Relaxed crystal structures

TiW2Ni (Pmmm), relaxed in r2SCAN:
{"group": "Pmmm", "cell": {"a": 3.168, "b": 4.253, "c": 4.357}, "sites": [["Ti", "1a", 0, 0, 0], ["W", "1d", 0.5, 0, 0.5], ["W", "1g", 0, 0.5, 0.5], ["Ni", "1f", 0.5, 0.5, 0]]}

TiW2Ni (P4/nmm), relaxed in r2SCAN:
{"group": "P4/nmm", "origin": 2, "cell": {"a": 3.134, "c": 11.861}, "sites": [["Ni", "2c", 0.25, 0.25, 0.0582], ["Ti", "2c", 0.25, 0.25, 0.8385], ["W", "2c", 0.25, 0.25, 0.3016], ["W", "2c", 0.25, 0.25, 0.5698]]}

TiW2Ni (F-43m), relaxed in r2SCAN:
{"group": "F-43m", "cell": {"a": 6.17}, "sites": [["W", "4a", 0, 0, 0], ["W", "4c", 0.25, 0.25, 0.25], ["Ti", "4b", 0.5, 0.5, 0.5], ["Ni", "4d", 0.75, 0.75, 0.75]]}

TiW2Ni (P4/nmm), relaxed in r2SCAN:
{"group": "P4/nmm", "origin": 2, "cell": {"a": 3.138, "c": 47.372}, "sites": [["Ni", "2c", 0.25, 0.25, 0.0142], ["Ti", "2c", 0.25, 0.25, 0.9612], ["Ni", "2c", 0.25, 0.25, 0.0692], ["Ti", "2c", 0.25, 0.25, 0.8996], ["Ni", "2c", 0.25, 0.25, 0.1241], ["Ni", "2c", 0.25, 0.25, 0.8471], ["Ti", "2c", 0.25, 0.25, 0.1792], ["W", "2c", 0.25, 0.25, 0.7857], ["W", "2c", 0.25, 0.25, 0.2469], ["W", "2c", 0.25, 0.25, 0.7191], ["W", "2c", 0.25, 0.25, 0.3147], ["W", "2c", 0.25, 0.25, 0.6525], ["Ti", "2c", 0.25, 0.25, 0.382], ["W", "2c", 0.25, 0.25, 0.5835], ["W", "2c", 0.25, 0.25, 0.4492], ["W", "2c", 0.25, 0.25, 0.5166]]}

TiW2Ni (P4/mmm), relaxed in r2SCAN:
{"group": "P4/mmm", "cell": {"a": 3.136, "c": 47.333}, "sites": [["Ti", "1a", 0, 0, 0], ["Ni", "2h", 0.5, 0.5, 0.0268], ["Ni", "2g", 0, 0, 0.0545], ["Ti", "2h", 0.5, 0.5, 0.0811], ["Ni", "2g", 0, 0, 0.108], ["Ni", "2h", 0.5, 0.5, 0.1365], ["Ti", "2g", 0, 0, 0.1621], ["W", "2h", 0.5, 0.5, 0.1974], ["W", "2g", 0, 0, 0.2296], ["W", "2h", 0.5, 0.5, 0.2644], ["W", "2g", 0, 0, 0.2968], ["Ti", "2h", 0.5, 0.5, 0.3313], ["W", "2g", 0, 0, 0.3659], ["W", "2h", 0.5, 0.5, 0.3983], ["W", "2g", 0, 0, 0.433], ["W", "2h", 0.5, 0.5, 0.4654], ["Ti", "1b", 0, 0, 0.5]]}

TiW2Ni (P4/nmm), no spin, relaxed in r2SCAN:
{"group": "P4/nmm", "origin": 2, "cell": {"a": 3.139, "c": 47.342}, "sites": [["Ni", "2c", 0.25, 0.25, 0.0142], ["Ti", "2c", 0.25, 0.25, 0.9611], ["Ni", "2c", 0.25, 0.25, 0.0692], ["Ti", "2c", 0.25, 0.25, 0.8995], ["Ni", "2c", 0.25, 0.25, 0.1241], ["Ni", "2c", 0.25, 0.25, 0.8471], ["Ti", "2c", 0.25, 0.25, 0.1793], ["W", "2c", 0.25, 0.25, 0.7857], ["W", "2c", 0.25, 0.25, 0.2466], ["W", "2c", 0.25, 0.25, 0.7187], ["W", "2c", 0.25, 0.25, 0.3138], ["Ti", "2c", 0.25, 0.25, 0.6518], ["W", "2c", 0.25, 0.25, 0.3828], ["W", "2c", 0.25, 0.25, 0.5845], ["W", "2c", 0.25, 0.25, 0.4496], ["W", "2c", 0.25, 0.25, 0.5169]]}

TiW2Ni (P4/nmm), relaxed in r2SCAN:
{"group": "P4/nmm", "origin": 2, "cell": {"a": 3.14, "c": 23.75}, "sites": [["Ni", "2c", 0.25, 0.25, 0.0286], ["Ti", "2c", 0.25, 0.25, 0.9229], ["Ni", "2c", 0.25, 0.25, 0.139], ["Ti", "2c", 0.25, 0.25, 0.8008], ["W", "2c", 0.25, 0.25, 0.2661], ["W", "2c", 0.25, 0.25, 0.6685], ["W", "2c", 0.25, 0.25, 0.4], ["W", "2c", 0.25, 0.25, 0.534]]}

TiW2Ni (Pmm2), relaxed in r2SCAN:
{"group": "Pmm2", "cell": {"a": 3.112, "b": 38.243, "c": 4.471}, "sites": [["Ti", "1a", 0, 0, 0], ["Ti", "2g", 0, 0.0515, 0.4718], ["Ti", "2g", 0, 0.104, 0.9936], ["Ti", "2g", 0, 0.1551, 0.4695], ["Ti", "2g", 0, 0.2056, 0.0209], ["W", "1b", 0, 0.5, 0.5365], ["W", "1d", 0.5, 0.5, 0.0365], ["W", "2g", 0, 0.2641, 0.536], ["W", "2g", 0, 0.3226, 0.0362], ["W", "2g", 0, 0.3817, 0.5366], ["W", "2g", 0, 0.4408, 0.0365], ["W", "2h", 0.5, 0.2644, 0.0371], ["W", "2h", 0.5, 0.323, 0.5363], ["W", "2h", 0.5, 0.382, 0.0366], ["W", "2h", 0.5, 0.441, 0.5365], ["Ni", "1c", 0.5, 0, 0.5509], ["Ni", "2h", 0.5, 0.0521, 0.9237], ["Ni", "2h", 0.5, 0.1031, 0.5392], ["Ni", "2h", 0.5, 0.1553, 0.9051], ["Ni", "2h", 0.5, 0.2109, 0.547]]}

TiW5 (P4/mmm), no spin, relaxed in r2SCAN:
{"group": "P4/mmm", "cell": {"a": 3.158, "c": 9.538}, "sites": [["Ti", "1a", 0, 0, 0], ["W", "2h", 0.5, 0.5, 0.1706], ["W", "2g", 0, 0, 0.3326], ["W", "1d", 0.5, 0.5, 0.5]]}

TiW2Ni (Pmma), relaxed in r2SCAN:
{"group": "Pmma", "cell": {"a": 4.441, "b": 4.442, "c": 59.183}, "sites": [["Ni", "2e", 0.25, 0, 0.0115], ["Ni", "2f", 0.25, 0.5, 0.9885], ["Ti", "2e", 0.25, 0, 0.969], ["Ti", "2f", 0.25, 0.5, 0.031], ["Ni", "2e", 0.25, 0, 0.0557], ["Ni", "2f", 0.25, 0.5, 0.9443], ["Ti", "2e", 0.25, 0, 0.9198], ["Ti", "2f", 0.25, 0.5, 0.0802], ["Ni", "2e", 0.25, 0, 0.0999], ["Ni", "2f", 0.25, 0.5, 0.9001], ["Ni", "2e", 0.25, 0, 0.8772], ["Ni", "2f", 0.25, 0.5, 0.1228], ["Ti", "2e", 0.25, 0, 0.1421], ["Ti", "2f", 0.25, 0.5, 0.8578], ["Ni", "2e", 0.25, 0, 0.8328], ["Ni", "2f", 0.25, 0.5, 0.1671], ["Ti", "2e", 0.25, 0, 0.1912], ["Ti", "2f", 0.25, 0.5, 0.8088], ["W", "2e", 0.25, 0, 0.7818], ["W", "2f", 0.25, 0.5, 0.2181], ["W", "2e", 0.25, 0, 0.2442], ["W", "2f", 0.25, 0.5, 0.7557], ["W", "2e", 0.25, 0, 0.728], ["W", "2f", 0.25, 0.5, 0.2716], ["W", "2e", 0.25, 0, 0.2981], ["W", "2f", 0.25, 0.5, 0.7019], ["Ti", "2e", 0.25, 0, 0.6749], ["W", "2f", 0.25, 0.5, 0.3253], ["W", "2e", 0.25, 0, 0.3522], ["W", "2f", 0.25, 0.5, 0.6478], ["W", "2e", 0.25, 0, 0.6214], ["W", "2f", 0.25, 0.5, 0.3794], ["W", "2e", 0.25, 0, 0.4058], ["W", "2f", 0.25, 0.5, 0.5942], ["W", "2e", 0.25, 0, 0.5673], ["Ti", "2f", 0.25, 0.5, 0.4329], ["W", "2e", 0.25, 0, 0.4598], ["W", "2f", 0.25, 0.5, 0.5401], ["W", "2e", 0.25, 0, 0.5135], ["W", "2f", 0.25, 0.5, 0.4862]]}

TiW2Ni (P21/m), relaxed in r2SCAN:
{"group": "P2_1/m", "cell": {"a": 4.459, "b": 4.428, "c": 59.058, "beta": 90}, "sites": [["Ni", "2e", 0.0418, 0.25, 0.0112], ["Ni", "2e", 0.5418, 0.25, 0.9888], ["Ti", "2e", 0.0193, 0.25, 0.969], ["Ti", "2e", 0.5193, 0.25, 0.031], ["Ni", "2e", 0.046, 0.25, 0.0554], ["Ni", "2e", 0.5458, 0.25, 0.9446], ["Ti", "2e", 0.0187, 0.25, 0.9202], ["Ti", "2e", 0.5189, 0.25, 0.0798], ["Ni", "2e", 0.0402, 0.25, 0.0997], ["Ni", "2e", 0.5399, 0.25, 0.9003], ["Ni", "2e", 0.0389, 0.25, 0.8779], ["Ni", "2e", 0.5393, 0.25, 0.1221], ["Ti", "2e", 0.0168, 0.25, 0.1417], ["Ti", "2e", 0.5164, 0.25, 0.8583], ["Ni", "2e", 0.0327, 0.25, 0.8334], ["Ni", "2e", 0.5326, 0.25, 0.1666], ["Ti", "2e", 0.0059, 0.25, 0.1906], ["Ti", "2e", 0.5063, 0.25, 0.8094], ["W", "2e", 0.0014, 0.25, 0.7823], ["W", "2e", 0.5011, 0.25, 0.2176], ["W", "2e", 0.0003, 0.25, 0.2438], ["W", "2e", 0.5006, 0.25, 0.7562], ["W", "2e", 0, 0.25, 0.7284], ["W", "2e", 0.4997, 0.25, 0.2712], ["W", "2e", 0, 0.25, 0.2977], ["W", "2e", 0.5002, 0.25, 0.7023], ["Ti", "2e", 0.0001, 0.25, 0.6752], ["W", "2e", 0.4998, 0.25, 0.325], ["W", "2e", -0.0001, 0.25, 0.3519], ["W", "2e", 0.5001, 0.25, 0.6481], ["W", "2e", 0.0001, 0.25, 0.6216], ["W", "2e", 0.4999, 0.25, 0.3792], ["W", "2e", -0.0001, 0.25, 0.4056], ["W", "2e", 0.5001, 0.25, 0.5943], ["W", "2e", 0.0001, 0.25, 0.5674], ["Ti", "2e", 0.5, 0.25, 0.4328], ["W", "2e", 0, 0.25, 0.4598], ["W", "2e", 0.5, 0.25, 0.5402], ["W", "2e", 0, 0.25, 0.5135], ["W", "2e", 0.5, 0.25, 0.4862]]}

TiW2Ni (P42/mmc), relaxed in r2SCAN:
{"group": "P4_2/mmc", "cell": {"a": 4.93, "c": 4.8}, "sites": [["Ti", "2e", 0, 0, 0.25], ["Ni", "2c", 0, 0.5, 0], ["W", "4k", 0.2487, 0.5, 0.5]]}

TiW2Ni (P21/m), relaxed in r2SCAN:
{"group": "P2_1/m", "cell": {"a": 4.452, "b": 4.431, "c": 35.472, "beta": 90}, "sites": [["Ti", "2e", 0.2312, 0.25, 0], ["Ti", "2e", 0.25, 0.25, 0.59], ["Ti", "2e", 0.7335, 0.25, 0.1047], ["Ti", "2e", 0.7338, 0.25, 0.8953], ["Ti", "2e", 0.7451, 0.25, 0.8135], ["Ti", "2e", 0.7451, 0.25, 0.1864], ["W", "2e", 0.249, 0.25, 0.7684], ["W", "2e", 0.249, 0.25, 0.2314], ["W", "2e", 0.2501, 0.25, 0.3208], ["W", "2e", 0.25, 0.25, 0.4105], ["W", "2e", 0.25, 0.25, 0.5007], ["W", "2e", 0.2501, 0.25, 0.6786], ["W", "2e", 0.7497, 0.25, 0.7249], ["W", "2e", 0.7498, 0.25, 0.365], ["W", "2e", 0.7499, 0.25, 0.4553], ["W", "2e", 0.7499, 0.25, 0.5447], ["W", "2e", 0.7499, 0.25, 0.6351], ["W", "2e", 0.7496, 0.25, 0.2751], ["Ni", "2e", 0.2124, 0.25, 0.073], ["Ni", "2e", 0.2127, 0.25, 0.927], ["Ni", "2e", 0.2249, 0.25, 0.1467], ["Ni", "2e", 0.2251, 0.25, 0.8532], ["Ni", "2e", 0.7089, 0.25, 0.0362], ["Ni", "2e", 0.7089, 0.25, 0.9638]]}
